Relaxed structures: R-3m B6O(0001) on Fm-3m Li2O(111)

1 cell of B6O(0001) on 3 of Li2O(111), with [2-1-10] along [1-21]; the film is strained by +4.1% and +4.1% in the plane and −0.7% along its normal. The learned potential PET-MAD placed the film on the substrate, for up to three pairs of terminations. DFT then relaxed up to 6 Å on each side of the interface, with the rest of the substrate held and the rest of the film rigid, and the same atoms of each slab alone.

The interface (48 B, 42 Li and 29 O atoms), relaxed in r2SCAN+rVV10:
119
Lattice="0 5.5906 0 -4.8416 -2.7953 0 0 0 48" pbc="T T F"
Li -4.84 -0.934 7.175
Li -3.226 1.861 7.175
Li -1.612 4.657 7.175
O -3.225 -0.001 7.802
O -4.839 2.794 7.802
O -1.611 2.794 7.802
Li -4.837 0.932 8.461
Li -1.61 0.932 8.461
Li -3.223 3.727 8.461
Li -3.227 -0.002 9.773
Li -1.614 2.793 9.773
Li 0 5.588 9.773
O -4.837 0.931 10.43
O -1.609 0.931 10.43
O -3.223 3.726 10.43
Li -4.84 -0.934 11.076
Li -3.227 1.862 11.076
Li -1.613 4.657 11.076
Li -3.228 -1.864 12.382
Li -1.614 0.932 12.382
Li 0 3.727 12.382
O -1.614 -0.932 13.041
O -3.228 1.863 13.041
O 0 1.864 13.041
Li -3.228 0 13.699
Li 0 0 13.699
Li -1.614 2.795 13.699
Li -1.614 -0.932 15.017
Li -3.228 1.863 15.017
Li 0 1.864 15.017
O -3.228 0 15.676
O 0 0 15.676
O -1.614 2.795 15.676
Li -3.228 -1.864 16.335
Li -1.614 0.932 16.335
Li 0 3.727 16.335
Li -3.228 0 17.653
Li 0 0 17.653
Li -1.614 2.795 17.653
O -3.228 -1.863 18.311
O -1.614 0.932 18.311
O 0 3.727 18.311
Li -1.614 -0.932 18.97
Li -3.228 1.863 18.97
Li 0 1.864 18.97
Li -3.227 -1.86 20.27
Li -1.613 0.936 20.275
Li 0 3.732 20.276
O -4.839 -0.923 20.924
O -1.614 -0.924 20.927
O -3.226 1.864 20.927
Li -4.832 -2.778 21.574
Li -3.226 -0.003 21.573
Li -1.62 2.803 21.573
Li -3.238 1.847 22.904
Li -0.021 1.901 22.905
Li -1.573 4.671 22.899
O -4.841 -2.775 23.521
O -1.611 2.801 23.524
O -3.229 0.013 23.565
Li -3.219 3.731 24.091
Li -1.599 0.946 24.253
Li -0.008 3.767 24.313
B -3.471 -0.823 26.322
B -3.494 3.1 26.347
B -2.009 3.929 26.321
O -1.387 1.145 27.08
B -4.69 -1.646 27.292
B -2.149 -0.19 27.283
B -2.156 2.476 27.292
B -3.851 -0.171 27.925
B -3.855 2.474 27.939
B -1.301 3.94 27.934
O -4.613 1.146 28.153
B -4.058 -1.642 28.996
B -2.475 -0.732 28.991
B -2.476 3.034 28.995
B -1.917 0.241 30.291
B -0.338 1.156 30.294
B -1.919 2.065 30.294
O -4.618 1.153 31.166
B -0.545 -0.307 31.357
B -3.08 1.15 31.358
B -0.549 2.617 31.358
B -4.543 -1.638 31.986
B -2.235 -0.31 31.986
B -2.239 2.615 31.988
O -3.006 -1.641 32.179
B -0.863 0.242 33.053
B -2.445 1.154 33.054
B -0.864 2.067 33.053
B -0.305 4.862 34.35
B -3.565 1.155 34.35
B -0.304 3.036 34.351
O -3.004 -1.642 35.225
B -3.773 -0.307 35.417
B -3.777 2.617 35.417
B -1.466 3.946 35.417
B -0.625 -0.18 36.047
B -2.929 1.157 36.046
B -0.621 2.486 36.045
O -1.392 1.154 36.238
B -4.09 0.242 37.112
B -4.092 2.067 37.113
B -0.831 3.949 37.114
B -3.527 -0.734 38.388
B -3.528 3.042 38.389
B -1.956 3.95 38.391
O -1.389 1.154 39.198
B -4.712 -1.64 39.428
B -2.15 -0.159 39.43
B -2.148 2.468 39.432
B -3.857 -0.161 40.077
B -3.86 2.471 40.078
B -1.295 3.952 40.079
O -4.62 1.155 40.266
B -3.946 -1.639 41.019
B -2.533 -0.823 41.02
B -2.534 3.137 41.02

The strained slab of R-3m B6O(0001) alone (48 B and 8 O atoms), relaxed in r2SCAN+rVV10:
56
Lattice="0 5.5906 0 -4.8416 -2.7953 0 0 0 28" pbc="T T F"
B -3.478 -0.789 6.637
B -3.481 3.134 6.637
B -2.039 3.971 6.637
O -1.385 1.174 7.406
B -4.695 -1.622 7.585
B -2.15 -0.151 7.587
B -2.151 2.5 7.586
B -3.849 -0.146 8.232
B -3.849 2.497 8.233
B -1.295 3.97 8.232
O -4.612 1.175 8.451
B -4.05 -1.62 9.294
B -2.471 -0.709 9.294
B -2.472 3.06 9.294
B -1.91 0.263 10.592
B -0.33 1.177 10.592
B -1.911 2.088 10.592
O -4.611 1.175 11.465
B -0.538 -0.285 11.657
B -3.072 1.173 11.657
B -0.541 2.639 11.657
B -4.536 -1.616 12.286
B -2.227 -0.287 12.286
B -2.232 2.638 12.288
O -2.998 -1.619 12.478
B -0.855 0.264 13.352
B -2.438 1.176 13.354
B -0.856 2.089 13.353
B -0.297 4.884 14.65
B -3.557 1.177 14.65
B -0.296 3.058 14.65
O -2.997 -1.62 15.525
B -3.766 -0.285 15.716
B -3.769 2.639 15.717
B -1.458 3.968 15.717
B -0.618 -0.158 16.347
B -2.922 1.179 16.346
B -0.614 2.508 16.345
O -1.385 1.176 16.538
B -4.083 0.264 17.412
B -4.084 2.089 17.412
B -0.824 3.971 17.413
B -3.52 -0.711 18.688
B -3.521 3.064 18.689
B -1.949 3.972 18.691
O -1.381 1.176 19.497
B -4.704 -1.618 19.727
B -2.142 -0.137 19.73
B -2.141 2.491 19.731
B -3.849 -0.139 20.377
B -3.852 2.493 20.378
B -1.288 3.974 20.379
O -4.612 1.178 20.566
B -3.939 -1.616 21.319
B -2.525 -0.801 21.32
B -2.526 3.159 21.319
